Relaxed surfaces of MoWS4 (P-3m1)

Miller indices refer to the conventional cell with roughly a = 3.2 Å, c = 49.9 Å. A slab's termination, or an adsorbate's site, needn't be the most stable one. Unless it was free, the lattice is the bulk crystal's, which may come from another functional.

A (0001) slab (4 Mo, 16 S and 4 W atoms), relaxed in r2SCAN+rVV10 with the first 18 atoms held:
24
Lattice="3.1715 0 0 -1.5858 2.7466 0 0 0 61.4811" pbc="T T F"
S 1.586 0.916 13.588
Mo 0 1.831 15.144
S 1.586 0.916 16.7
S 0 1.831 19.806
Mo 1.586 0.916 21.362
S 0 1.831 22.918
S 1.586 0.916 26.031
W 0 1.831 27.593
S 1.586 0.916 29.155
S 0 1.831 32.274
W 1.586 0.916 33.837
S 0 1.831 35.399
S 1.586 0.916 38.518
W 0 1.831 40.08
S 1.586 0.916 41.642
S 0 1.831 44.762
W 1.586 0.916 46.324
S 0 1.831 47.886
S 0 1.831 7.37
Mo 1.586 0.916 8.926
S 0 1.831 10.482
S 1.586 0.916 50.999
Mo 0 1.831 52.555
S 1.586 0.916 54.111
